Relaxed structures: Au7In3 with Pt on 17 of 42 Au sites

The cell and atoms relaxed within their starting symmetry. The learned potential PET-MAD chose the sites of any additives.

The crystal (Au25In18Pt17), relaxed in r2SCAN:
60
Lattice="8.4523 0.0611 0.0599 0.0873 12.2125 -0.2145 0.0308 -6.2908 10.6759" pbc="T T T"
In 2.151 9.83 0.111
Au 0.36 0.005 0.233
Pt 4.878 9.543 0.18
Pt 7.832 9.691 0.22
Pt 3.006 7.33 0.831
Au 1.963 4.62 1.222
Pt 7.568 4.636 1.201
Au 5.822 7.041 1.179
In 0.258 7.133 1.162
In 2.276 1.682 1.653
In 4.876 4.452 1.94
In 6.262 -0.823 2.026
Pt 4.995 1.657 2.228
Au 3.417 -0.825 2.259
Au 7.816 1.844 2.251
Au 0.617 -1.294 2.652
In 4.269 8.674 2.919
Pt 7.152 8.912 2.924
Au 2.987 6.054 3.369
Au 1.437 8.327 3.424
Au 7.087 6.092 3.578
In 0.448 3.917 3.666
Pt 3.176 3.28 3.799
Pt 6.186 3.319 4.141
Au 1.315 1.214 4.317
Pt 5.3 -1.521 4.669
Au 7.1 0.662 4.709
Au 2.48 -1.494 4.777
In 4.266 1.004 4.86
Au 5.803 7.924 5.206
In 8.02 -1.875 5.332
In 4.718 5.166 5.538
In 0.188 7.165 5.636
Pt 3.009 7.524 5.749
Au 1.881 4.893 5.868
Pt 7.413 4.785 6.194
Au 2.558 2.331 6.692
Au 1.302 -0.178 6.883
In 8.118 2.194 6.85
Pt 5.416 2.723 6.858
In 3.863 -2.371 7.051
Au 5.76 -0.177 7.16
Pt 1.055 -2.922 7.384
Au 6.66 -2.829 7.716
Au 5.045 7.066 7.742
Au 3.603 4.463 8.309
Pt 7.879 6.867 8.276
Au 0.767 4.242 8.396
In 2.225 6.941 8.369
In 6.401 4.59 8.842
In 3.979 1.436 8.921
Pt 1.127 1.396 9.226
In 8.314 -1.079 9.277
Au 2.728 -1.028 9.251
Au 6.754 1.464 9.255
Au 5.504 -1.239 9.852
Au 3.707 -3.437 10.153
Pt 0.748 -3.601 10.275
In 6.459 -4.052 10.496
Pt 4.497 -6.107 10.565
